Relaxed surfaces of Gd3FeO6 (Cmc21)

Miller indices refer to the conventional cell with roughly a = 9.0 Å, b = 11.3 Å, c = 5.5 Å. A slab's termination, or an adsorbate's site, needn't be the most stable one. Unless it was free, the lattice is the bulk crystal's, which may come from another functional.

A (021) slab (4 Fe, 12 Gd and 24 O atoms, net moment 36 μB), relaxed in r2SCAN+U with the first 11 atoms held:
40
Lattice="8.9739 0 0 -4.4869 7.8711 0 0 0 23.2553" pbc="T T F"
O 4.487 0.738 9.124
Fe 4.487 5.098 9.859
Gd 0 1.094 10.509
O -1.439 2.918 10.471
O 1.439 2.918 10.471
O 4.487 3.297 10.471
O -1.411 6.703 10.77
O 1.411 6.703 10.77
Fe 4.487 0.083 10.91
Gd 0 4.679 10.855
O 4.487 6.596 11.003
O -3.063 6.882 6.582
O 3.064 6.89 6.58
Gd 4.481 5.192 6.735
Gd 0.007 0.778 6.95
O -1.357 2.845 6.861
O 1.402 2.847 6.861
Fe 0.025 3.975 7.068
O 4.5 3.023 7.219
O 0.003 5.419 8.232
Gd -1.822 6.847 8.433
Gd 1.83 6.851 8.439
Gd 2.832 2.575 8.619
Gd 6.172 2.588 8.602
O 3.07 5.011 8.639
O 5.901 5.017 8.647
O 1.392 0.754 8.743
O 7.588 0.754 8.748
Gd 2.821 2.885 12.213
Gd 6.14 2.881 12.205
O 4.471 1.257 12.336
O 1.433 1.004 12.63
O 7.501 0.991 12.626
O -1.532 4.609 12.631
O 1.503 4.612 12.632
Gd -2.834 6.297 12.622
Gd 2.835 6.284 12.631
O 4.466 4.543 12.803
Fe -0.019 0.886 13.724
O 4.479 7.026 14.178

A (021) slab with OH added as an adsorbate (4 Fe, 12 Gd, 1 H and 25 O atoms, net moment 37 μB), relaxed in r2SCAN+U with the first 17 atoms held:
42
Lattice="8.9739 0 0 -4.4869 7.8711 0 0 0 23.2553" pbc="T T F"
O -3.063 6.882 6.581
O 3.064 6.89 6.579
Gd 4.481 5.192 6.734
Gd 0.007 0.778 6.949
O -1.357 2.845 6.86
O 1.402 2.847 6.86
Fe 0.025 3.975 7.067
O 4.5 3.023 7.218
O 0.003 5.419 8.231
Gd -1.822 6.847 8.432
Gd 1.83 6.851 8.438
Gd 2.832 2.575 8.618
Gd 6.172 2.588 8.601
O 3.07 5.011 8.638
O 5.901 5.017 8.646
O 1.392 0.754 8.742
O 7.588 0.754 8.747
O 4.503 0.609 8.982
Fe 4.491 5.028 9.918
O 4.463 3.182 10.302
Gd -0.008 1.152 10.465
O -1.466 2.937 10.549
O 1.436 2.957 10.46
O 1.402 6.653 10.795
O -1.423 6.77 10.808
Fe 4.523 0.117 10.858
O 4.509 6.658 10.936
Gd -0.011 4.731 11.063
Gd 2.827 2.869 12.174
O 4.486 1.285 12.297
Gd 6.225 2.88 12.347
O 7.397 0.769 12.48
O 4.465 4.558 12.637
Gd 2.836 6.264 12.556
Gd -2.851 6.427 12.554
O 1.325 1.079 12.695
O 1.488 4.57 12.743
O -1.563 4.74 12.693
Fe -0.221 0.989 13.655
H -0.396 3.45 14.014
O 4.41 7.175 14.076
O -0.832 2.608 14.229

A (021) slab with O added as an adsorbate (4 Fe, 12 Gd and 25 O atoms, net moment 36 μB), relaxed in r2SCAN+U with the first 17 atoms held:
41
Lattice="8.9739 0 0 -4.4869 7.8711 0 0 0 23.2553" pbc="T T F"
O -3.063 6.882 6.581
O 3.064 6.89 6.579
Gd 4.481 5.192 6.734
Gd 0.007 0.778 6.949
O -1.357 2.845 6.86
O 1.402 2.847 6.86
Fe 0.025 3.975 7.067
O 4.5 3.023 7.218
O 0.003 5.419 8.231
Gd -1.822 6.847 8.432
Gd 1.83 6.851 8.438
Gd 2.832 2.575 8.618
Gd 6.172 2.588 8.601
O 3.07 5.011 8.638
O 5.901 5.017 8.646
O 1.392 0.754 8.742
O 7.588 0.754 8.747
O 4.521 0.576 9.028
Fe 4.475 5.058 9.928
O 4.523 3.2 10.315
O -1.443 3.008 10.415
Gd 0.013 1.18 10.463
O 1.462 3.045 10.479
O -1.388 6.653 10.79
Fe 4.52 0.038 10.895
O 1.427 6.594 10.972
O 4.45 6.676 10.973
Gd -0.07 4.701 11.078
Gd 6.163 2.879 12.149
Gd 2.837 2.811 12.206
O 1.553 0.872 12.293
O 4.516 1.247 12.293
O 7.63 1.139 12.539
Gd -2.846 6.407 12.577
O -1.611 4.615 12.704
O 4.342 4.629 12.657
Gd 2.936 6.4 12.719
O 1.329 4.452 13.03
Fe 0.221 1.245 13.554
O 1.194 3.181 13.81
O 4.573 7.322 14.062

A (021) slab with O added as an adsorbate (4 Fe, 12 Gd and 25 O atoms, net moment 38 μB), relaxed in r2SCAN+U with the first 17 atoms held:
41
Lattice="8.9739 0 0 -4.4869 7.8711 0 0 0 23.2553" pbc="T T F"
O -3.063 6.882 6.581
O 3.064 6.89 6.579
Gd 4.481 5.192 6.734
Gd 0.007 0.778 6.949
O -1.357 2.845 6.86
O 1.402 2.847 6.86
Fe 0.025 3.975 7.067
O 4.5 3.023 7.218
O 0.003 5.419 8.231
Gd -1.822 6.847 8.432
Gd 1.83 6.851 8.438
Gd 2.832 2.575 8.618
Gd 6.172 2.588 8.601
O 3.07 5.011 8.638
O 5.901 5.017 8.646
O 1.392 0.754 8.742
O 7.588 0.754 8.747
O 4.495 0.61 8.986
Fe 4.492 5.029 9.915
O 4.45 3.189 10.318
Gd -0.005 1.16 10.453
O -1.473 2.948 10.545
O 1.44 2.95 10.467
O 1.403 6.67 10.801
O -1.433 6.77 10.832
Fe 4.513 0.118 10.864
O 4.52 6.645 10.946
Gd -0.021 4.726 11.087
Gd 2.83 2.88 12.183
O 4.476 1.277 12.312
O 7.464 0.793 12.363
Gd 6.227 2.876 12.377
Gd 2.84 6.265 12.554
Gd -2.858 6.409 12.583
O 1.23 1.085 12.715
O 1.519 4.586 12.706
O 4.459 4.563 12.674
O -1.586 4.718 12.699
Fe -0.294 1.015 13.63
O 4.383 7.229 14.1
O -1.137 2.22 14.363

A (021) slab with O2H added as an adsorbate (4 Fe, 12 Gd, 1 H and 26 O atoms, net moment 37 μB), relaxed in r2SCAN+U with the first 17 atoms held:
43
Lattice="8.9739 0 0 -4.4869 7.8711 0 0 0 23.2553" pbc="T T F"
O -3.063 6.882 6.581
O 3.064 6.89 6.579
Gd 4.481 5.192 6.734
Gd 0.007 0.778 6.949
O -1.357 2.845 6.86
O 1.402 2.847 6.86
Fe 0.025 3.975 7.067
O 4.5 3.023 7.218
O 0.003 5.419 8.231
Gd -1.822 6.847 8.432
Gd 1.83 6.851 8.438
Gd 2.832 2.575 8.618
Gd 6.172 2.588 8.601
O 3.07 5.011 8.638
O 5.901 5.017 8.646
O 1.392 0.754 8.742
O 7.588 0.754 8.747
O 4.461 0.588 8.984
Fe 4.495 5.026 9.938
O 4.497 3.15 10.294
Gd -0.012 1.168 10.501
O -1.449 3.048 10.48
O 1.462 2.976 10.467
Fe 4.471 0.083 10.849
O -1.398 6.64 10.842
O 1.415 6.705 10.773
O 4.509 6.681 10.929
Gd 0.087 4.737 10.99
Gd 6.137 2.802 12.168
Gd 2.786 2.873 12.219
O 4.474 1.263 12.276
O 7.525 0.971 12.465
O 4.559 4.576 12.539
O 1.414 0.961 12.551
Gd -2.877 6.411 12.587
Gd 2.862 6.406 12.56
O 1.552 4.655 12.672
O -1.426 4.608 12.925
H -0.825 4.254 13.605
Fe -0.007 1.011 13.757
O 4.485 7.093 14.033
O 0.106 2.754 14.441
O -0.704 1.906 15.217

A (021) slab with O2H added as an adsorbate (4 Fe, 12 Gd, 1 H and 26 O atoms, net moment 39 μB), relaxed in r2SCAN+U with the first 17 atoms held:
43
Lattice="8.9739 0 0 -4.4869 7.8711 0 0 0 23.2553" pbc="T T F"
O -3.063 6.882 6.581
O 3.064 6.89 6.579
Gd 4.481 5.192 6.734
Gd 0.007 0.778 6.949
O -1.357 2.845 6.86
O 1.402 2.847 6.86
Fe 0.025 3.975 7.067
O 4.5 3.023 7.218
O 0.003 5.419 8.231
Gd -1.822 6.847 8.432
Gd 1.83 6.851 8.438
Gd 2.832 2.575 8.618
Gd 6.172 2.588 8.601
O 3.07 5.011 8.638
O 5.901 5.017 8.646
O 1.392 0.754 8.742
O 7.588 0.754 8.747
O 4.479 0.591 8.983
Fe 4.497 5.008 9.927
O 4.452 3.154 10.295
O 1.435 2.984 10.436
Gd -0.015 1.172 10.483
O -1.485 3.029 10.574
Fe 4.499 0.097 10.849
O -1.412 6.699 10.839
O 1.4 6.67 10.768
O 4.525 6.657 10.912
Gd 0.042 4.734 10.991
Gd 2.782 2.849 12.18
O 7.487 0.8 12.331
O 4.489 1.274 12.286
Gd 6.175 2.812 12.354
Gd 2.853 6.304 12.528
O 1.31 1.011 12.6
O 4.527 4.559 12.6
Gd -2.906 6.508 12.571
O 1.508 4.593 12.674
O -1.47 4.773 12.919
H -0.893 4.403 13.608
Fe -0.252 1.046 13.652
O 4.359 7.192 14.012
O -0.277 2.76 14.216
O 7.431 2.158 14.533

A (021) slab with O2H added as an adsorbate (4 Fe, 12 Gd, 1 H and 26 O atoms, net moment 37 μB), relaxed in r2SCAN+U with the first 17 atoms held:
43
Lattice="8.9739 0 0 -4.4869 7.8711 0 0 0 23.2553" pbc="T T F"
O -3.063 6.882 6.581
O 3.064 6.89 6.579
Gd 4.481 5.192 6.734
Gd 0.007 0.778 6.949
O -1.357 2.845 6.86
O 1.402 2.847 6.86
Fe 0.025 3.975 7.067
O 4.5 3.023 7.218
O 0.003 5.419 8.231
Gd -1.822 6.847 8.432
Gd 1.83 6.851 8.438
Gd 2.832 2.575 8.618
Gd 6.172 2.588 8.601
O 3.07 5.011 8.638
O 5.901 5.017 8.646
O 1.392 0.754 8.742
O 7.588 0.754 8.747
O 4.48 0.58 8.979
Fe 4.477 5.012 9.941
O 4.549 3.138 10.27
O -1.419 2.987 10.423
Gd 0.031 1.169 10.49
O 1.487 3.039 10.547
Fe 4.489 0.081 10.843
O -1.406 6.678 10.787
O 1.408 6.663 10.819
O 4.481 6.684 10.924
Gd -0.067 4.729 10.972
Gd 6.165 2.853 12.136
O 4.469 1.257 12.275
Gd 2.806 2.785 12.318
O 1.443 0.9 12.438
O 4.365 4.572 12.498
O 7.547 1.026 12.586
Gd -2.856 6.353 12.556
Gd 2.896 6.436 12.571
O -1.551 4.589 12.693
O 1.364 4.711 12.908
Fe 0.078 0.957 13.727
H 0.791 4.561 13.669
O 4.505 7.028 14.055
O 2.011 2.687 14.708
O 0.811 2.223 15.014

A (021) slab with O2H added as an adsorbate (4 Fe, 12 Gd, 1 H and 26 O atoms, net moment 39 μB), relaxed in r2SCAN+U with the first 17 atoms held:
43
Lattice="8.9739 0 0 -4.4869 7.8711 0 0 0 23.2553" pbc="T T F"
O -3.063 6.882 6.581
O 3.064 6.89 6.579
Gd 4.481 5.192 6.734
Gd 0.007 0.778 6.949
O -1.357 2.845 6.86
O 1.402 2.847 6.86
Fe 0.025 3.975 7.067
O 4.5 3.023 7.218
O 0.003 5.419 8.231
Gd -1.822 6.847 8.432
Gd 1.83 6.851 8.438
Gd 2.832 2.575 8.618
Gd 6.172 2.588 8.601
O 3.07 5.011 8.638
O 5.901 5.017 8.646
O 1.392 0.754 8.742
O 7.588 0.754 8.747
O 4.501 0.606 8.989
Fe 4.486 5.034 9.916
O 4.463 3.187 10.319
Gd -0.005 1.155 10.475
O -1.467 2.96 10.517
O 1.443 2.986 10.467
O -1.416 6.743 10.809
O 1.413 6.655 10.824
Fe 4.52 0.106 10.861
O 4.495 6.645 10.947
Gd -0.023 4.735 11.059
Gd 2.829 2.867 12.178
O 4.485 1.276 12.295
Gd 6.211 2.884 12.311
O 7.501 0.84 12.456
O 1.347 1.001 12.582
Gd 2.839 6.297 12.593
Gd -2.853 6.423 12.558
O 4.427 4.571 12.665
O -1.56 4.696 12.701
O 1.444 4.553 12.817
Fe -0.122 1.091 13.632
H 0.301 3.665 13.88
O 4.441 7.271 14.039
O -1.163 2.389 14.449
O 0.175 2.929 14.571

A (021) slab with O2H added as an adsorbate (4 Fe, 12 Gd, 1 H and 26 O atoms, net moment 37 μB), relaxed in r2SCAN+U with the first 17 atoms held:
43
Lattice="8.9739 0 0 -4.4869 7.8711 0 0 0 23.2553" pbc="T T F"
O -3.063 6.882 6.581
O 3.064 6.89 6.579
Gd 4.481 5.192 6.734
Gd 0.007 0.778 6.949
O -1.357 2.845 6.86
O 1.402 2.847 6.86
Fe 0.025 3.975 7.067
O 4.5 3.023 7.218
O 0.003 5.419 8.231
Gd -1.822 6.847 8.432
Gd 1.83 6.851 8.438
Gd 2.832 2.575 8.618
Gd 6.172 2.588 8.601
O 3.07 5.011 8.638
O 5.901 5.017 8.646
O 1.392 0.754 8.742
O 7.588 0.754 8.747
O 4.481 0.612 8.978
Fe 4.488 5.04 9.922
O 4.496 3.18 10.307
Gd -0.001 1.159 10.483
O 1.45 2.949 10.485
O -1.443 2.951 10.482
O -1.407 6.723 10.809
O 1.417 6.707 10.797
Fe 4.497 0.117 10.85
O 4.502 6.684 10.928
Gd 0 4.732 11.089
Gd 2.811 2.89 12.203
Gd 6.164 2.885 12.204
O 4.472 1.276 12.292
Gd -2.836 6.375 12.55
O 7.507 0.953 12.635
O 4.463 4.585 12.59
Gd 2.845 6.347 12.553
O 1.418 1.002 12.699
O -1.575 4.645 12.691
O 1.542 4.636 12.711
Fe -0.042 0.956 13.787
O 4.477 7.098 14.068
O -0.114 2.647 14.583
O -0.295 1.773 15.738
H 0.559 1.843 16.192

A (021) slab with O2H added as an adsorbate (4 Fe, 12 Gd, 1 H and 26 O atoms, net moment 39 μB), relaxed in r2SCAN+U with the first 17 atoms held:
43
Lattice="8.9739 0 0 -4.4869 7.8711 0 0 0 23.2553" pbc="T T F"
O -3.063 6.882 6.581
O 3.064 6.89 6.579
Gd 4.481 5.192 6.734
Gd 0.007 0.778 6.949
O -1.357 2.845 6.86
O 1.402 2.847 6.86
Fe 0.025 3.975 7.067
O 4.5 3.023 7.218
O 0.003 5.419 8.231
Gd -1.822 6.847 8.432
Gd 1.83 6.851 8.438
Gd 2.832 2.575 8.618
Gd 6.172 2.588 8.601
O 3.07 5.011 8.638
O 5.901 5.017 8.646
O 1.392 0.754 8.742
O 7.588 0.754 8.747
O 4.482 0.61 8.981
Fe 4.488 5.039 9.919
O 4.493 3.179 10.311
Gd 0.001 1.164 10.486
O -1.445 2.959 10.483
O 1.455 2.96 10.484
O -1.41 6.725 10.817
O 1.419 6.709 10.808
Fe 4.497 0.115 10.852
O 4.499 6.676 10.929
Gd 0.003 4.731 11.103
Gd 2.824 2.897 12.196
Gd 6.173 2.888 12.209
O 4.483 1.271 12.299
O 7.569 0.956 12.622
O 4.47 4.58 12.595
Gd 2.856 6.346 12.559
Gd -2.847 6.369 12.553
O 1.363 1.007 12.654
O 1.555 4.633 12.72
O -1.581 4.65 12.697
Fe -0.013 0.95 13.772
O 4.473 7.118 14.086
O 0.049 2.632 14.536
O -1 1.965 15.314
H -0.552 1.803 16.157
